Relaxed structures: P63/mmc Mg(0001) on P-6m2 NbN(10-10)

12 cells of Mg(0001) on 12 of NbN(10-10), with [1-210] along [1-211]; the film is strained by +1.8% and −2.7% in the plane and +0.3% along its normal. The learned potential PET-MAD placed the film on the substrate, for up to three pairs of terminations. DFT then relaxed up to 6 Å on each side of the interface, with the rest of the substrate held and the rest of the film rigid, and the same atoms of each slab alone.

The interface (Mg60N60Nb60), relaxed in r2SCAN+rVV10:
180
Lattice="2.8728 8.8442 0 -11.491 0 0 0 0 38.4" pbc="T T F"
Nb -8.619 2.946 7.603
Nb -5.746 2.946 7.603
Nb -2.873 2.946 7.603
Nb 0 2.946 7.603
Nb -8.619 5.895 7.603
Nb -5.746 5.895 7.603
Nb -2.873 5.895 7.603
Nb 0 5.895 7.603
Nb -5.746 8.843 7.603
Nb -2.873 8.843 7.603
Nb 0 8.843 7.603
Nb 2.872 8.843 7.603
N -10.057 1.471 8.445
N -7.184 1.471 8.445
N -4.311 1.471 8.445
N -1.439 1.471 8.445
N -7.184 4.419 8.445
N -4.311 4.419 8.445
N -1.439 4.419 8.445
N 1.434 4.419 8.445
N -7.184 7.367 8.445
N -4.311 7.367 8.445
N -1.439 7.367 8.445
N 1.434 7.367 8.445
Nb -8.62 1.473 10.129
Nb -5.747 1.473 10.129
Nb -2.874 1.473 10.129
Nb -0.001 1.473 10.129
Nb -8.62 4.421 10.129
Nb -5.747 4.421 10.129
Nb -2.874 4.421 10.129
Nb -0.001 4.421 10.129
Nb -8.62 7.369 10.129
Nb -5.747 7.369 10.129
Nb -2.874 7.369 10.129
Nb -0.001 7.369 10.129
N -10.057 2.947 10.99
N -7.185 2.947 10.99
N -4.312 2.947 10.99
N -1.439 2.947 10.99
N -7.185 5.895 10.99
N -4.312 5.895 10.99
N -1.439 5.895 10.99
N 1.434 5.895 10.99
N -7.185 8.843 10.99
N -4.312 8.843 10.99
N -1.439 8.843 10.99
N 1.434 8.843 10.99
Nb -8.618 0 12.694
Nb -5.746 0 12.694
Nb -2.873 0 12.694
Nb 0 0 12.694
Nb -8.618 2.948 12.694
Nb -5.745 2.948 12.694
Nb -2.873 2.948 12.694
Nb 0 2.948 12.694
Nb -8.618 5.896 12.694
Nb -5.745 5.896 12.694
Nb -2.873 5.896 12.694
Nb 0 5.896 12.694
N -10.055 1.474 13.545
N -7.182 1.474 13.545
N -4.309 1.474 13.545
N -1.436 1.474 13.545
N -7.182 4.422 13.545
N -4.309 4.422 13.545
N -1.436 4.422 13.545
N 1.436 4.422 13.545
N -7.182 7.37 13.545
N -4.309 7.37 13.545
N -1.436 7.37 13.545
N 1.436 7.37 13.545
Nb -8.619 1.471 15.245
Nb -5.746 1.471 15.243
Nb -2.873 1.472 15.245
Nb -0.001 1.472 15.247
Nb -8.619 4.424 15.245
Nb -5.746 4.424 15.243
Nb -2.872 4.425 15.244
Nb 0 4.425 15.247
Nb -8.619 7.371 15.254
Nb -5.746 7.37 15.252
Nb -2.873 7.37 15.251
Nb 0 7.37 15.253
N -10.056 2.949 16.094
N -7.183 2.948 16.089
N -4.309 2.948 16.089
N -1.436 2.948 16.094
N -7.182 5.902 16.107
N -4.308 5.902 16.104
N -1.434 5.902 16.108
N 1.438 5.902 16.11
N -7.185 8.839 16.108
N -4.312 8.838 16.104
N -1.438 8.838 16.105
N 1.434 8.839 16.109
Nb -8.624 0.013 17.808
Nb -5.748 0.013 17.803
Nb -2.874 0.012 17.809
Nb -0.005 0.012 17.815
Nb -8.623 2.949 17.791
Nb -5.747 2.946 17.785
Nb -2.87 2.947 17.789
Nb 0 2.949 17.796
Nb -8.618 5.886 17.813
Nb -5.746 5.882 17.805
Nb -2.869 5.884 17.805
Nb 0.004 5.887 17.813
N -10.066 1.481 18.488
N -7.195 1.477 18.467
N -4.317 1.483 18.468
N -1.447 1.486 18.489
N -10.046 4.415 18.493
N -7.178 4.408 18.471
N -4.3 4.414 18.465
N -1.426 4.42 18.485
N -7.187 7.36 18.643
N -4.309 7.367 18.63
N -1.433 7.381 18.636
N 1.436 7.375 18.647
Mg -5.733 7.343 20.375
Mg -8.6 7.387 20.423
Mg -2.892 7.374 20.381
Mg -0.028 7.385 20.422
Mg -10.25 1.403 20.549
Mg -7.379 1.378 20.513
Mg -4.556 1.427 20.507
Mg -1.684 1.39 20.544
Mg -6.947 4.435 20.509
Mg -4.119 4.473 20.511
Mg -1.248 4.519 20.546
Mg -9.82 4.559 20.549
Mg -8.797 2.329 23.031
Mg -5.741 2.916 22.965
Mg -2.677 3.482 23.017
Mg -4.84 5.896 23.01
Mg -1.71 6.471 23.02
Mg -6.891 8.189 23.029
Mg -3.767 8.787 23.015
Mg -3.531 0.534 23.064
Mg -7.943 5.28 23.085
Mg 1.435 7.306 23.093
Mg -0.41 1.404 23.152
Mg 0.413 4.352 23.155
Mg -8.423 0.353 25.606
Mg -5.311 1.09 25.606
Mg -2.199 1.827 25.606
Mg -10.578 2.564 25.606
Mg -7.466 3.301 25.606
Mg -4.353 4.038 25.606
Mg -1.241 4.775 25.606
Mg -9.62 5.512 25.606
Mg -6.508 6.249 25.606
Mg -3.396 6.986 25.606
Mg -0.284 7.723 25.606
Mg -8.663 8.46 25.606
Mg -3.565 0.659 28.205
Mg -0.453 1.396 28.205
Mg -8.832 2.133 28.205
Mg -5.719 2.87 28.205
Mg -2.607 3.607 28.205
Mg 0.505 4.344 28.205
Mg -7.874 5.081 28.205
Mg -4.762 5.818 28.205
Mg -1.65 6.555 28.205
Mg 1.462 7.292 28.205
Mg -6.916 8.029 28.205
Mg -3.804 8.766 28.205
Mg -8.424 0.35 30.827
Mg -5.312 1.087 30.827
Mg -2.2 1.825 30.827
Mg -10.579 2.562 30.827
Mg -7.466 3.299 30.827
Mg -4.354 4.036 30.827
Mg -1.242 4.773 30.827
Mg -9.621 5.51 30.827
Mg -6.509 6.247 30.827
Mg -3.397 6.984 30.827
Mg -0.285 7.721 30.827
Mg -8.664 8.458 30.827

The strained slab of P63/mmc Mg(0001) alone (Mg60), relaxed in r2SCAN+rVV10:
60
Lattice="2.8728 8.8442 0 -11.491 0 0 0 0 24" pbc="T T F"
Mg -8.433 0.339 6.783
Mg -5.319 1.078 6.78
Mg -2.207 1.817 6.783
Mg -10.589 2.55 6.783
Mg -7.476 3.289 6.786
Mg -4.364 4.025 6.784
Mg -1.252 4.762 6.783
Mg -9.632 5.499 6.784
Mg -6.518 6.235 6.784
Mg -3.405 6.974 6.782
Mg -0.294 7.712 6.786
Mg -8.672 8.446 6.784
Mg -3.58 0.68 9.402
Mg -0.469 1.415 9.405
Mg -8.848 2.153 9.404
Mg -5.735 2.89 9.404
Mg -2.623 3.628 9.405
Mg 0.488 4.364 9.403
Mg -7.889 5.103 9.404
Mg -4.776 5.839 9.404
Mg -1.665 6.576 9.405
Mg 1.447 7.312 9.405
Mg -6.931 8.05 9.405
Mg -3.819 8.788 9.403
Mg -8.432 0.346 11.999
Mg -5.32 1.083 11.999
Mg -2.208 1.82 11.999
Mg -10.587 2.557 11.999
Mg -7.475 3.294 11.999
Mg -4.362 4.032 11.999
Mg -1.25 4.769 11.999
Mg -9.629 5.505 11.999
Mg -6.517 6.242 11.999
Mg -3.405 6.979 11.999
Mg -0.293 7.716 11.999
Mg -8.672 8.454 11.999
Mg -3.574 0.653 14.598
Mg -0.462 1.39 14.598
Mg -8.84 2.127 14.598
Mg -5.728 2.864 14.598
Mg -2.616 3.601 14.598
Mg 0.496 4.338 14.598
Mg -7.883 5.075 14.598
Mg -4.771 5.812 14.598
Mg -1.659 6.549 14.598
Mg 1.453 7.286 14.598
Mg -6.925 8.023 14.598
Mg -3.813 8.76 14.598
Mg -8.433 0.344 17.22
Mg -5.321 1.081 17.22
Mg -2.209 1.818 17.22
Mg -10.588 2.555 17.22
Mg -7.476 3.292 17.22
Mg -4.363 4.029 17.22
Mg -1.251 4.766 17.22
Mg -9.63 5.503 17.22
Mg -6.518 6.24 17.22
Mg -3.406 6.977 17.22
Mg -0.294 7.714 17.22
Mg -8.672 8.451 17.22
